Relaxed structures from a DFT study of these cases:
- tetrakis(dimethylamido)hafnium adsorbed on a full inhibitor layer of acetylacetone (enol) (bound by Hacac → C5H7O2* + ½ H2; 2.7 per nm²), less one molecule per cell, on bare W(110)
- the reaction [C5H7O2]* + Hf(NMe2)4 → NMe2* + [C5H7O2]Hf(NMe2)3* (Hf(NMe2)4 = tetrakis(dimethylamido)hafnium) at a full inhibitor layer of acetylacetone (enol) (bound by Hacac → C5H7O2* + ½ H2; 2.7 per nm²) on bare W(110)
- the reaction Hf(NMe2)4 → Hf(NMe2)3* + NMe2* (Hf(NMe2)4 = tetrakis(dimethylamido)hafnium) at a full inhibitor layer of acetylacetone (enol) (bound by Hacac → C5H7O2* + ½ H2; 2.7 per nm²) on bare W(110)
- the reaction Hf(NMe2)4 → C8H23HfN4* + H* (by C-H scission; Hf(NMe2)4 = tetrakis(dimethylamido)hafnium) at a full inhibitor layer of acetylacetone (enol) (bound by Hacac → C5H7O2* + ½ H2; 2.7 per nm²), less one molecule per cell, on bare W(110)
- the reaction Hf(NMe2)4 → C8H23HfN4* + H* (by C-H scission; Hf(NMe2)4 = tetrakis(dimethylamido)hafnium) at a full inhibitor layer of acetylacetone (enol) (bound by Hacac → C5H7O2* + ½ H2; 2.7 per nm²) on bare W(110)
- tetrakis(dimethylamido)hafnium adsorbed on a full inhibitor layer of acetylacetone (enol) (bound by Hacac → C5H7O2* + ½ H2; 2.7 per nm²) on bare W(110)

They can include metastable forms and reference structures, such as a clean host or a free molecule. Learned potentials proposed many of the starting structures, and made any amorphous part.

A slab (C23H45HfN4O6W84), relaxed in r2SCAN+rVV10 with the first 42 atoms held:
163
Lattice="12.9382 0 0 -5.9863 11.47 0 0 0 27.5" pbc="T T F"
W 3.862 0.273 6
W 11.586 0.819 6
W 6.373 1.365 6
W 1.159 1.912 6
W 8.883 2.458 6
W 3.669 3.004 6
W -1.545 3.55 6
W 6.179 4.096 6
W 0.965 4.643 6
W 8.69 5.189 6
W 3.476 5.735 6
W -1.738 6.281 6
W 5.986 6.827 6
W 0.772 7.374 6
W 8.497 7.92 6
W 3.283 8.466 6
W -1.931 9.012 6
W 5.793 9.558 6
W 0.579 10.104 6
W -4.635 10.651 6
W 3.09 11.197 6
W 0 0 8.235
W 7.724 0.546 8.235
W 2.51 1.092 8.235
W 10.235 1.639 8.235
W 5.021 2.185 8.235
W -0.193 2.731 8.235
W 7.531 3.277 8.235
W 2.317 3.823 8.235
W 10.042 4.37 8.235
W 4.828 4.916 8.235
W -0.386 5.462 8.235
W 7.338 6.008 8.235
W 2.124 6.554 8.235
W -3.09 7.101 8.235
W 4.635 7.647 8.235
W -0.579 8.193 8.235
W 7.145 8.739 8.235
W 1.931 9.285 8.235
W -3.283 9.832 8.235
W 4.441 10.378 8.235
W -0.772 10.924 8.235
W 3.648 2.995 10.445
W 8.666 5.198 10.443
W 5.782 9.57 10.449
W 3.842 0.272 10.461
W 11.59 0.83 10.452
W 6.373 1.351 10.505
W 1.144 1.879 10.496
W 8.86 2.468 10.465
W -1.538 3.538 10.511
W 6.158 4.082 10.484
W 0.96 4.634 10.476
W 3.476 5.729 10.464
W -1.751 6.258 10.477
W 5.986 6.828 10.468
W 0.775 7.367 10.472
W 8.505 7.926 10.509
W 3.276 8.45 10.455
W -1.915 8.986 10.454
W 0.604 10.109 10.485
W -4.642 10.625 10.526
W 3.098 11.196 10.459
W 4.431 10.309 12.548
W 2.553 1.089 12.632
W 7.542 3.288 12.649
W 2.365 3.795 12.598
W 4.836 4.929 12.624
W 7.301 5.971 12.618
W 4.611 7.628 12.614
W -0.57 8.129 12.589
W -0.807 10.861 12.635
W 7.84 0.545 12.726
W 10.204 1.598 12.663
W 4.981 2.141 12.732
W -0.116 2.792 12.724
W 9.961 4.38 12.674
W -0.346 5.461 12.659
W 2.117 6.529 12.66
W -3.126 7.094 12.689
W 7.025 8.723 12.718
W 1.916 9.254 12.699
W -3.155 9.798 12.708
W 6.912 11.403 12.821
O 12.001 1.509 14.14
O 7.339 1.955 14.248
O -0.592 4.204 14.318
O -3.549 8.48 14.311
O 1.369 10.669 14.273
O -3.498 11.21 14.253
C 5.385 0.591 14.723
C 10.708 1.66 14.733
C 5.966 1.942 14.686
C 10.236 3.032 14.728
C -1.973 4.298 14.676
C 8.01 8.546 14.669
C -0.002 10.736 14.674
C -4.842 11.214 14.709
H 2.206 6.239 14.789
C 7.442 9.902 14.774
H 4.43 0.562 15.241
H 9.283 3.111 15.244
H 7.901 6.544 15.436
H -0.058 8.724 15.413
H 6.557 9.91 15.401
H 2.639 3.937 15.526
H 4.648 11.156 15.536
H -1.809 6.244 15.578
H 1.294 1.66 15.668
H 6.146 3.817 15.69
H 0.672 6.203 15.701
C 7.646 7.564 15.748
C -0.38 9.727 15.718
C 10.366 0.707 15.828
C -2.16 5.24 15.835
C 1.738 6.435 15.81
H -1.463 9.708 15.843
C 1.042 0.628 15.923
C 5.799 2.802 15.904
H 6.573 7.597 15.937
H 9.286 0.725 15.984
H 1.869 7.504 15.991
H 9.722 5.307 16.099
H 4.748 2.858 16.19
H 0.042 0.611 16.35
H 1.147 3.952 16.475
C 2.213 4.218 16.512
H 2.898 9.696 16.623
H 1.747 0.269 16.683
H 6.373 2.397 16.749
H -1.602 4.883 16.711
H 8.184 7.788 16.68
H 0.088 9.963 16.682
H 10.86 0.952 16.777
N 2.401 5.625 16.778
H 5.453 9.468 17.136
H 2.704 3.607 17.275
H 5.69 5.83 17.407
C 2.818 9.38 17.675
H 1.824 8.935 17.808
N 3.852 8.437 18.056
C 5.155 9.053 18.111
H 6.188 4.331 18.188
H 2.848 10.287 18.301
C 5.889 5.369 18.386
Hf 3.226 6.534 18.425
H 5.916 8.328 18.408
H 6.756 5.89 18.82
H 5.18 9.884 18.833
H 0.417 5.248 18.868
N 4.719 5.44 19.241
H -0.411 6.65 19.566
C 0.431 5.953 19.702
N 1.698 6.652 19.756
H 5.127 3.696 20.359
C 4.912 4.766 20.502
H 0.239 5.39 20.627
C 1.739 7.611 20.841
H 0.939 8.363 20.752
H 2.694 8.144 20.852
H 4.015 4.853 21.116
H 5.755 5.192 21.065
H 1.619 7.122 21.819

A slab (C23H45HfN4O6W84), relaxed in r2SCAN+rVV10 with the first 42 atoms held:
163
Lattice="12.9382 0 0 -5.9863 11.47 0 0 0 27.5" pbc="T T F"
W 3.862 0.273 6
W 11.586 0.819 6
W 6.373 1.365 6
W 1.159 1.912 6
W 8.883 2.458 6
W 3.669 3.004 6
W -1.545 3.55 6
W 6.179 4.096 6
W 0.965 4.643 6
W 8.69 5.189 6
W 3.476 5.735 6
W -1.738 6.281 6
W 5.986 6.827 6
W 0.772 7.374 6
W 8.497 7.92 6
W 3.283 8.466 6
W -1.931 9.012 6
W 5.793 9.558 6
W 0.579 10.104 6
W -4.635 10.651 6
W 3.09 11.197 6
W 0 0 8.235
W 7.724 0.546 8.235
W 2.51 1.092 8.235
W 10.235 1.639 8.235
W 5.021 2.185 8.235
W -0.193 2.731 8.235
W 7.531 3.277 8.235
W 2.317 3.823 8.235
W 10.042 4.37 8.235
W 4.828 4.916 8.235
W -0.386 5.462 8.235
W 7.338 6.008 8.235
W 2.124 6.554 8.235
W -3.09 7.101 8.235
W 4.635 7.647 8.235
W -0.579 8.193 8.235
W 7.145 8.739 8.235
W 1.931 9.285 8.235
W -3.283 9.832 8.235
W 4.441 10.378 8.235
W -0.772 10.924 8.235
W 3.648 2.989 10.448
W 8.672 5.199 10.446
W -1.919 8.986 10.445
W 5.781 9.573 10.45
W 3.84 0.272 10.452
W 11.588 0.829 10.454
W 6.368 1.353 10.497
W 1.143 1.884 10.496
W 8.86 2.469 10.46
W -1.53 3.546 10.528
W 6.161 4.078 10.48
W 0.966 4.641 10.505
W 3.483 5.718 10.461
W -1.747 6.245 10.489
W 5.987 6.828 10.466
W 0.777 7.363 10.464
W 8.504 7.924 10.5
W 3.278 8.448 10.452
W 0.602 10.112 10.475
W -4.644 10.623 10.52
W 3.094 11.197 10.451
W -0.579 8.159 12.535
W 4.421 10.316 12.544
W 2.543 1.071 12.625
W 7.537 3.309 12.621
W 4.824 4.915 12.616
W 7.307 5.992 12.618
W 4.609 7.646 12.626
W -0.821 10.872 12.635
W 7.813 0.549 12.723
W 10.167 1.592 12.653
W 4.983 2.128 12.729
W -0.16 2.748 12.731
W 2.337 3.749 12.651
W 9.964 4.376 12.702
W 2.085 6.551 12.714
W -3.128 7.084 12.678
W 7.026 8.706 12.713
W 1.897 9.279 12.676
W -3.165 9.802 12.697
W -0.307 5.477 12.763
W 6.906 11.391 12.831
H 3.81 6.327 13.736
O 12 1.453 14.176
O 7.238 1.972 14.203
O -0.753 4.082 14.28
O -3.512 8.473 14.301
O 1.352 10.684 14.285
O -3.528 11.191 14.255
H 3.072 4.2 14.584
C 5.341 0.584 14.739
C 10.685 1.544 14.725
C 5.889 1.945 14.71
C 10.149 2.885 14.75
C -2.113 4.176 14.717
C 8.05 8.498 14.666
C -0.025 10.739 14.674
C -4.869 11.163 14.725
H 0.033 6.218 14.763
C 1.174 6.273 14.755
C 7.447 9.832 14.786
H 1.397 3.497 14.897
H 1.299 7.316 15.082
H 4.382 0.531 15.25
H 9.182 2.915 15.245
C 2.198 4.126 15.328
H 8.044 6.485 15.404
H -0.099 8.72 15.372
H 6.564 9.814 15.42
H 4.634 11.002 15.45
H 4.092 8.542 15.635
H 6.064 3.826 15.717
N 1.766 5.41 15.743
H -1.982 6.092 15.695
C 7.747 7.486 15.737
C -0.412 9.717 15.698
C 10.335 0.541 15.773
H 1.256 1.577 15.757
H -1.497 9.699 15.818
H 9.253 0.541 15.909
C 5.76 2.797 15.938
C -2.243 5.057 15.927
C 1.012 0.535 15.968
H 6.682 7.466 15.956
H 2.638 3.551 16.146
H 4.722 2.815 16.273
H 9.665 5.044 16.284
H 4.449 6.951 16.299
H 0.012 0.497 16.394
C 4.189 7.982 16.581
H 1.72 0.153 16.715
H 10.809 0.755 16.739
H -1.588 4.697 16.731
H 8.301 7.721 16.656
H 0.054 9.923 16.669
H 6.38 2.408 16.758
H 2.418 9.99 16.887
H 5.042 8.398 17.141
H -0.51 7.433 17.204
N 2.975 8.014 17.372
Hf 2.144 6.192 17.632
C 2.613 9.355 17.763
H -1.584 6.561 18.3
C -0.664 7.161 18.253
H 3.417 9.834 18.343
H 3.423 2.839 18.406
H 1.714 9.339 18.384
H 5.462 4.329 18.464
H 1.835 3.598 18.594
N 3.447 4.958 18.562
H 5.214 6.072 18.675
N 0.48 6.44 18.772
H -0.847 8.091 18.813
C 2.888 3.664 18.902
C 4.832 5.087 18.952
H 2.919 3.473 19.985
H 4.959 4.97 20.037
C 0.263 5.993 20.131
H -0.599 5.313 20.203
H 1.142 5.467 20.51
H 0.065 6.839 20.806
